Relaxed structures: Pt(111) on Y2SiO5(001) (X2 oxyorthosilicate structure)

The metal film is strained to fit the substrate, and the learned potential PET-MAD placed it. DFT then relaxed the substrate's upper half and the film's two nearest planes, with the rest of the film rigid.

The substrate's slab alone (40 O, 8 Si and 16 Y atoms), relaxed in r2SCAN+rVV10:
64
Lattice="-5.1204 -6.0694 0 10.7612 -6.0694 0 0 0 27.8347" pbc="T T F"
O 1.814 -6.316 5.5
O 9.755 -6.316 5.5
Y 4.06 -7.128 5.669
Y 1.24 -1.059 5.669
O 4.985 -9.04 5.752
O 2.164 -2.97 5.752
O -3.149 -5.138 6.25
O 4.791 -5.138 6.25
Y 3.616 -10.495 6.514
O -0.164 -7.99 6.462
O 7.777 -7.99 6.462
Y 0.795 -4.426 6.514
Si 1.278 -7.388 6.63
Si 9.219 -7.388 6.63
O 2.528 -8.464 6.711
O -0.293 -2.395 6.711
Y 6.379 -9.077 7.683
Si -2.506 -5.522 7.696
Si 5.435 -5.522 7.696
Y 3.559 -3.008 7.683
O -2.897 -7.14 7.769
O 5.044 -7.14 7.769
O -0.93 -5.231 7.824
O 7.011 -5.231 7.824
O 1.5 -6.542 8.027
O 9.441 -6.542 8.027
O 4.325 -9.807 8.432
O 1.505 -3.737 8.432
O -3.4 -4.798 8.832
O 4.541 -4.798 8.832
Y 3.204 -7.774 9.018
Y 0.383 -1.705 9.018
Y 0.479 -5.25 9.632
Y 8.42 -5.25 9.632
O -0.974 -8.387 9.757
O 6.967 -8.387 9.757
O 2.138 -9.334 10.244
O -0.683 -3.265 10.244
O 2.153 -6.521 10.629
O 10.094 -6.521 10.629
O 4.574 -7.855 10.864
Si -1.777 -7.601 10.92
Si 6.163 -7.601 10.92
O -1.372 -5.986 10.855
O 6.569 -5.986 10.855
O 1.754 -1.785 10.864
Y -2.737 -4.023 10.982
Y 5.204 -4.023 10.982
Si 5.205 -11.775 12.038
O 3.961 -10.69 11.966
Si 2.385 -5.705 12.038
O 1.14 -4.621 11.966
Y 2.85 -8.681 12.167
O -4.109 -5.124 12.223
O 3.832 -5.124 12.223
Y 0.029 -2.611 12.167
O -1.059 -8.02 12.324
O 6.882 -8.02 12.324
O -1.325 -4.092 12.905
O 6.616 -4.092 12.905
Y -0.396 -6.001 12.951
Y 7.545 -6.001 12.951
O 1.839 -6.786 13.157
O 9.78 -6.786 13.157

The strained film alone (60 Pt atoms), relaxed in r2SCAN+rVV10:
60
Lattice="-5.1204 -6.0694 0 10.7612 -6.0694 0 0 0 27.8347" pbc="T T F"
Pt 4.433 -10.778 15.275
Pt 6.14 -8.755 15.275
Pt 3.305 -8.351 15.275
Pt 0.47 -7.946 15.275
Pt -2.365 -7.541 15.275
Pt 7.847 -6.732 15.275
Pt 5.012 -6.327 15.275
Pt 2.177 -5.923 15.275
Pt -0.658 -5.518 15.275
Pt -3.493 -5.113 15.275
Pt 6.719 -4.304 15.275
Pt 3.884 -3.9 15.275
Pt 1.049 -3.495 15.275
Pt -1.786 -3.09 15.275
Pt -0.079 -1.067 15.275
Pt 5.952 -10.292 17.571
Pt 3.117 -9.887 17.571
Pt 7.659 -8.269 17.571
Pt 4.824 -7.864 17.571
Pt 1.989 -7.459 17.571
Pt -0.846 -7.055 17.571
Pt -3.681 -6.65 17.571
Pt 9.366 -6.246 17.571
Pt 6.531 -5.841 17.571
Pt 3.696 -5.436 17.571
Pt 0.861 -5.032 17.571
Pt -1.974 -4.627 17.571
Pt 5.403 -3.413 17.571
Pt 2.568 -3.009 17.571
Pt -0.267 -2.604 17.571
Pt 5.751 -11.799 19.859
Pt 7.458 -9.776 19.859
Pt 4.623 -9.371 19.859
Pt 1.788 -8.967 19.859
Pt 9.165 -7.753 19.859
Pt 6.33 -7.348 19.859
Pt 3.495 -6.944 19.859
Pt 0.66 -6.539 19.859
Pt -2.175 -6.134 19.859
Pt 8.037 -5.325 19.859
Pt 5.202 -4.921 19.859
Pt 2.367 -4.516 19.859
Pt -0.468 -4.111 19.859
Pt 4.074 -2.493 19.859
Pt 1.239 -2.088 19.859
Pt 4.43 -10.855 22.126
Pt 6.137 -8.832 22.126
Pt 3.302 -8.427 22.126
Pt 0.467 -8.023 22.126
Pt -2.368 -7.618 22.126
Pt 7.844 -6.809 22.126
Pt 5.009 -6.404 22.126
Pt 2.174 -6 22.126
Pt -0.661 -5.595 22.126
Pt -3.496 -5.19 22.126
Pt 6.716 -4.381 22.126
Pt 3.881 -3.976 22.126
Pt 1.046 -3.572 22.126
Pt -1.789 -3.167 22.126
Pt -0.082 -1.144 22.126
